Relaxed structures from a DFT study of Mo on Co's site in Co (P63/mmc)

They can include metastable forms and reference structures, such as a clean host or a free molecule. Learned potentials proposed many of the starting structures, and made any amorphous part.

A periodic cell (Co95Mo, net moment 156.9 μB), relaxed in RPBE:
96
Lattice="10.0649 0 0 -5.0325 8.7165 0 0 0 12.2159" pbc="T T T"
Mo 0.003 1.454 1.013
Co 2.558 1.451 1.013
Co 5.036 1.451 1.013
Co 7.514 1.451 1.013
Co 3.781 3.635 1.013
Co 6.291 3.635 1.013
Co -1.271 3.668 1.013
Co 1.278 3.668 1.013
Co -2.51 5.814 1.013
Co 0.004 5.819 1.013
Co 2.517 5.814 1.013
Co 5.036 5.809 1.013
Co -3.749 7.96 1.013
Co -1.249 7.988 1.013
Co 1.256 7.988 1.013
Co 3.756 7.96 1.013
Co 2.512 2.902 3.038
Co 5.036 2.906 3.049
Co 7.561 2.902 3.038
Co 3.777 5.086 3.049
Co 6.295 5.087 3.049
Co 5.036 7.275 3.038
Co 1.285 0.714 3.079
Co 3.783 0.727 3.052
Co 6.289 0.726 3.052
Co 8.787 0.714 3.079
Co 0.004 2.933 3.079
Co -1.256 5.091 3.052
Co 1.263 5.091 3.052
Co -2.509 7.261 3.052
Co 0.004 7.265 3.053
Co 2.516 7.261 3.052
Co 0.004 1.454 5.075
Co 2.524 1.458 5.095
Co 5.036 1.455 5.087
Co 7.548 1.458 5.094
Co -1.26 3.635 5.094
Co 1.267 3.635 5.094
Co 3.779 3.634 5.08
Co 6.293 3.634 5.079
Co -2.513 5.812 5.087
Co 0.004 5.811 5.086
Co 2.52 5.812 5.087
Co 5.036 5.811 5.08
Co -3.772 7.986 5.094
Co -1.256 7.992 5.086
Co 1.263 7.992 5.086
Co 3.779 7.986 5.094
Co 1.263 0.727 7.12
Co 3.779 0.725 7.12
Co 6.294 0.725 7.12
Co 8.81 0.727 7.121
Co 0.004 2.908 7.121
Co 2.522 2.908 7.12
Co 5.036 2.908 7.12
Co 7.55 2.908 7.121
Co -1.253 5.088 7.121
Co 1.26 5.087 7.12
Co 3.779 5.085 7.12
Co 6.293 5.085 7.121
Co -2.51 7.266 7.121
Co 0.004 7.265 7.12
Co 2.518 7.266 7.121
Co 5.036 7.262 7.121
Co 2.524 1.458 9.147
Co 7.548 1.458 9.147
Co -1.26 3.635 9.147
Co 1.267 3.635 9.147
Co -3.772 7.986 9.147
Co 3.779 7.986 9.147
Co 0.004 1.454 9.167
Co 5.036 1.455 9.155
Co 3.779 3.634 9.162
Co 6.293 3.634 9.162
Co -2.513 5.812 9.154
Co 0.004 5.811 9.155
Co 2.52 5.812 9.155
Co 5.036 5.811 9.162
Co -1.256 7.992 9.155
Co 1.263 7.992 9.155
Co 1.284 0.715 11.163
Co 3.783 0.727 11.189
Co 6.289 0.726 11.189
Co 8.788 0.714 11.163
Co 0.003 2.933 11.163
Co 2.511 2.902 11.203
Co 5.036 2.906 11.192
Co 7.561 2.902 11.203
Co -1.256 5.091 11.189
Co 1.263 5.091 11.189
Co 3.777 5.087 11.192
Co 6.295 5.086 11.193
Co -2.509 7.261 11.189
Co 0.004 7.265 11.188
Co 2.516 7.261 11.189
Co 5.036 7.275 11.203

A periodic cell (Co95Mo, net moment 152.9 μB), relaxed in RPBE:
96
Lattice="10.0649 0 0 -5.0325 8.7165 0 0 0 12.2159" pbc="T T T"
Co 5.032 1.45 1.018
Mo 0 1.453 1.018
Co 2.555 1.45 1.018
Co 7.51 1.45 1.018
Co 3.777 3.634 1.018
Co 6.287 3.634 1.018
Co -1.275 3.667 1.018
Co 1.275 3.667 1.018
Co -2.514 5.812 1.018
Co 0 5.817 1.018
Co 2.514 5.812 1.018
Co 5.032 5.807 1.018
Co -3.753 7.958 1.018
Co -1.253 7.987 1.018
Co 1.253 7.987 1.018
Co 3.753 7.958 1.018
Co 2.508 2.901 3.044
Co 7.557 2.901 3.044
Co 5.032 7.273 3.044
Co 1.282 0.713 3.084
Co 3.78 0.726 3.058
Co 6.285 0.726 3.058
Co 8.783 0.713 3.084
Co 0 2.933 3.084
Co 5.032 2.904 3.055
Co -1.26 5.09 3.058
Co 1.26 5.09 3.058
Co 3.773 5.085 3.055
Co 6.292 5.085 3.055
Co -2.513 7.26 3.058
Co 0 7.264 3.058
Co 2.513 7.26 3.058
Co 0 1.453 5.08
Co 2.521 1.457 5.1
Co 5.032 1.453 5.093
Co 7.544 1.457 5.1
Co -1.264 3.634 5.1
Co 1.264 3.634 5.1
Co 3.776 3.633 5.085
Co 6.289 3.633 5.085
Co -2.517 5.811 5.093
Co 0 5.81 5.092
Co 2.517 5.811 5.093
Co 5.032 5.809 5.085
Co -3.776 7.984 5.1
Co -1.259 7.991 5.092
Co 1.259 7.991 5.092
Co 3.776 7.984 5.1
Co 1.258 0.726 7.126
Co 3.775 0.724 7.126
Co 6.29 0.724 7.126
Co 8.806 0.726 7.126
Co 0 2.906 7.126
Co 2.519 2.907 7.126
Co 5.032 2.907 7.126
Co 7.546 2.907 7.126
Co -1.256 5.086 7.126
Co 1.256 5.086 7.126
Co 3.775 5.084 7.126
Co 6.29 5.084 7.126
Co -2.514 7.264 7.126
Co 0 7.264 7.126
Co 2.514 7.264 7.126
Co 5.032 7.261 7.126
Co 0 1.453 9.172
Co 2.521 1.457 9.152
Co 5.032 1.453 9.159
Co 7.544 1.457 9.152
Co -1.264 3.634 9.152
Co 1.264 3.634 9.152
Co 3.776 3.633 9.167
Co 6.289 3.633 9.167
Co -2.517 5.811 9.159
Co 0 5.81 9.16
Co 2.517 5.811 9.159
Co 5.032 5.809 9.167
Co -3.776 7.984 9.152
Co -1.259 7.991 9.16
Co 1.259 7.991 9.16
Co 3.776 7.984 9.152
Co 1.282 0.713 11.167
Co 3.78 0.726 11.194
Co 6.285 0.726 11.194
Co 8.783 0.713 11.167
Co 0 2.933 11.167
Co 2.508 2.901 11.208
Co 5.032 2.904 11.197
Co 7.557 2.901 11.208
Co -1.26 5.09 11.194
Co 1.26 5.09 11.194
Co 3.773 5.085 11.197
Co 6.292 5.085 11.197
Co -2.513 7.26 11.194
Co 0 7.264 11.193
Co 2.513 7.26 11.194
Co 5.032 7.273 11.208

A periodic cell (Co95Mo, net moment 145.2 μB), relaxed in PBEsol:
96
Lattice="9.825 0 0 -4.9125 8.5087 0 0 0 11.9028" pbc="T T T"
Mo 0 1.418 0.992
Co 2.496 1.417 0.992
Co 4.912 1.415 0.992
Co 7.329 1.417 0.992
Co 3.687 3.547 0.992
Co 6.138 3.547 0.992
Co -1.247 3.58 0.992
Co 1.247 3.58 0.992
Co -2.453 5.674 0.992
Co 0 5.677 0.992
Co 2.453 5.674 0.992
Co 4.912 5.669 0.992
Co -3.664 7.766 0.992
Co -1.224 7.797 0.992
Co 1.224 7.797 0.992
Co 3.664 7.766 0.992
Co 1.253 0.695 3.005
Co 3.69 0.708 2.98
Co 6.135 0.708 2.98
Co 8.572 0.695 3.005
Co 2.448 2.832 2.968
Co 4.912 2.835 2.976
Co 7.377 2.832 2.968
Co 0 2.865 3.005
Co -1.23 4.968 2.98
Co 1.23 4.968 2.98
Co 3.683 4.964 2.976
Co 6.142 4.964 2.976
Co -2.453 7.086 2.98
Co 0 7.091 2.979
Co 2.453 7.086 2.98
Co 4.912 7.1 2.968
Co 0 1.418 4.952
Co 2.461 1.422 4.968
Co 4.912 1.419 4.962
Co 7.364 1.422 4.968
Co -1.233 3.547 4.968
Co 1.233 3.547 4.968
Co 3.685 3.546 4.955
Co 6.14 3.546 4.955
Co -2.457 5.672 4.962
Co 0 5.672 4.961
Co 2.457 5.672 4.962
Co 4.912 5.672 4.955
Co -3.685 7.794 4.968
Co -1.229 7.8 4.961
Co 1.229 7.8 4.961
Co 3.685 7.794 4.968
Co 1.228 0.709 6.943
Co 3.685 0.708 6.943
Co 6.14 0.708 6.943
Co 8.597 0.709 6.943
Co 0 2.836 6.943
Co 2.458 2.837 6.943
Co 4.912 2.838 6.943
Co 7.367 2.837 6.943
Co -1.227 4.965 6.943
Co 1.227 4.965 6.943
Co 3.686 4.963 6.943
Co 6.139 4.963 6.943
Co -2.455 7.09 6.943
Co 0 7.091 6.943
Co 2.455 7.09 6.943
Co 4.912 7.088 6.943
Co 0 1.418 8.934
Co 2.461 1.422 8.918
Co 4.912 1.419 8.925
Co 7.364 1.422 8.918
Co -1.233 3.547 8.918
Co 1.233 3.547 8.918
Co 3.685 3.546 8.932
Co 6.14 3.546 8.932
Co -2.457 5.672 8.925
Co 0 5.672 8.925
Co 2.457 5.672 8.925
Co 4.912 5.672 8.932
Co -3.685 7.794 8.918
Co -1.229 7.8 8.925
Co 1.229 7.8 8.925
Co 3.685 7.794 8.918
Co 1.253 0.695 10.882
Co 3.69 0.708 10.907
Co 6.135 0.708 10.907
Co 8.572 0.695 10.882
Co 2.448 2.832 10.919
Co 4.912 2.835 10.911
Co 7.377 2.832 10.919
Co 0 2.865 10.882
Co -1.23 4.968 10.907
Co 1.23 4.968 10.907
Co 3.683 4.964 10.911
Co 6.142 4.964 10.911
Co -2.453 7.086 10.907
Co 0 7.091 10.908
Co 2.453 7.086 10.907
Co 4.912 7.1 10.919
